Relaxed crystal structures

Mg3S4 (P-3m1), relaxed in r2SCAN:
{"group": "P-3m1", "cell": {"a": 3.783, "c": 10.573}, "sites": [["Mg", "1a", 0, 0, 0], ["S", "2d", "1/3", "2/3", 0.14], ["Mg", "2d", "2/3", "1/3", 0.2835], ["S", "2c", 0, 0, 0.4018]]}

LiCuMg3S4 (R3m), relaxed in r2SCAN:
{"group": "R3m", "cell": {"a": 3.744, "c": 36.625}, "sites": [["Mg", "3a", 0, 0, 0], ["Mg", "3a", 0, 0, 0.4147], ["Mg", "3a", 0, 0, 0.5852], ["S", "3a", 0, 0, 0.7075], ["S", "3a", 0, 0, 0.2928], ["S", "3a", 0, 0, 0.1222], ["S", "3a", 0, 0, 0.8785], ["Cu", "3a", 0, 0, 0.8138], ["Li", "3a", 0, 0, 0.1876]]}

Cu2Mg3S4 (P42/nmc), relaxed in r2SCAN:
{"group": "P4_2/nmc", "origin": 1, "cell": {"a": 3.927, "c": 23.107}, "sites": [["Mg", "2a", 0, 0, 0], ["Mg", "4c", 0, 0, 0.3746], ["Cu", "4c", 0, 0, 0.2387], ["S", "4d", 0, 0.5, 0.0628], ["S", "4d", 0, 0.5, 0.3106]]}

Li2Mg5S6 (P42/nmc), relaxed in r2SCAN:
{"group": "P4_2/nmc", "origin": 1, "cell": {"a": 3.992, "c": 34.298}, "sites": [["Mg", "2a", 0, 0, 0], ["Mg", "4c", 0, 0, 0.4171], ["Mg", "4c", 0, 0, 0.1657], ["Li", "4c", 0, 0, 0.2552], ["S", "4d", 0, 0.5, 0.0414], ["S", "4d", 0, 0.5, 0.3757], ["S", "4d", 0, 0.5, 0.2089]]}

Cu2Mg7S8 (P-3m1), relaxed in r2SCAN:
{"group": "P-3m1", "cell": {"a": 3.677, "c": 24.778}, "sites": [["Mg", "1a", 0, 0, 0], ["Mg", "2c", 0, 0, 0.1237], ["Mg", "2c", 0, 0, 0.2475], ["Mg", "2c", 0, 0, 0.3714], ["S", "2d", "1/3", "2/3", 0.0619], ["S", "2d", "2/3", "1/3", 0.1856], ["S", "2d", "1/3", "2/3", 0.3093], ["S", "2d", "2/3", "1/3", 0.4311], ["Cu", "2d", "1/3", "2/3", 0.4725]]}

Cu2Mg7S8 (P-3m1), relaxed in PBEsol:
{"group": "P-3m1", "cell": {"a": 3.661, "c": 24.651}, "sites": [["Mg", "1a", 0, 0, 0], ["Mg", "2c", 0, 0, 0.124], ["Mg", "2c", 0, 0, 0.248], ["Mg", "2c", 0, 0, 0.3721], ["S", "2d", "1/3", "2/3", 0.062], ["S", "2d", "2/3", "1/3", 0.186], ["S", "2d", "1/3", "2/3", 0.31], ["S", "2d", "2/3", "1/3", 0.4321], ["Cu", "2d", "1/3", "2/3", 0.4718]]}

Cu2Mg9S10 (P-3m1), relaxed in PBEsol:
{"group": "P-3m1", "cell": {"a": 3.655, "c": 30.784}, "sites": [["Mg", "1a", 0, 0, 0], ["Mg", "2c", 0, 0, 0.0993], ["Mg", "2c", 0, 0, 0.1986], ["Mg", "2c", 0, 0, 0.298], ["Mg", "2c", 0, 0, 0.3974], ["S", "2d", "1/3", "2/3", 0.0497], ["S", "2d", "2/3", "1/3", 0.149], ["S", "2d", "1/3", "2/3", 0.2483], ["S", "2d", "2/3", "1/3", 0.3477], ["S", "2d", "1/3", "2/3", 0.4456], ["Cu", "2d", "2/3", "1/3", 0.4775]]}

Cu2Mg11S12 (P-3m1), relaxed in r2SCAN:
{"group": "P-3m1", "cell": {"a": 3.667, "c": 37.085}, "sites": [["Mg", "1a", 0, 0, 0], ["Mg", "2c", 0, 0, 0.0828], ["Mg", "2c", 0, 0, 0.1655], ["Mg", "2c", 0, 0, 0.2482], ["Mg", "2c", 0, 0, 0.331], ["Mg", "2c", 0, 0, 0.4138], ["S", "2d", "1/3", "2/3", 0.0414], ["S", "2d", "2/3", "1/3", 0.1241], ["S", "2d", "1/3", "2/3", 0.2069], ["S", "2d", "2/3", "1/3", 0.2896], ["S", "2d", "1/3", "2/3", 0.3724], ["S", "2d", "2/3", "1/3", 0.4538], ["Cu", "2d", "1/3", "2/3", 0.4816]]}

Cu2Mg11S12 (R-3m), relaxed in r2SCAN:
{"group": "R-3m", "cell": {"a": 3.695, "c": 109.014}, "sites": [["Mg", "3a", 0, 0, 0], ["Mg", "6c", 0, 0, 0.6942], ["Mg", "6c", 0, 0, 0.3883], ["Mg", "6c", 0, 0, 0.0825], ["Mg", "6c", 0, 0, 0.7767], ["Mg", "6c", 0, 0, 0.4708], ["S", "6c", 0, 0, 0.3471], ["S", "6c", 0, 0, 0.0412], ["S", "6c", 0, 0, 0.7354], ["S", "6c", 0, 0, 0.4296], ["S", "6c", 0, 0, 0.1237], ["S", "6c", 0, 0, 0.8178], ["Cu", "6c", 0, 0, 0.1604]]}

Cu2Mg11S12 (P-3m1), relaxed in r2SCAN:
{"group": "P-3m1", "cell": {"a": 7.408, "c": 9.142}, "sites": [["Mg", "3e", 0.5, 0, 0], ["Mg", "6i", 0.83, 0.17, 0.335], ["Mg", "2d", "1/3", "2/3", 0.3383], ["S", "6i", 0.1736, 0.8264, 0.1686], ["S", "2d", "2/3", "1/3", 0.1694], ["S", "1b", 0, 0, 0.5], ["S", "3f", 0.5, 0, 0.5], ["Cu", "2c", 0, 0, 0.1394]]}
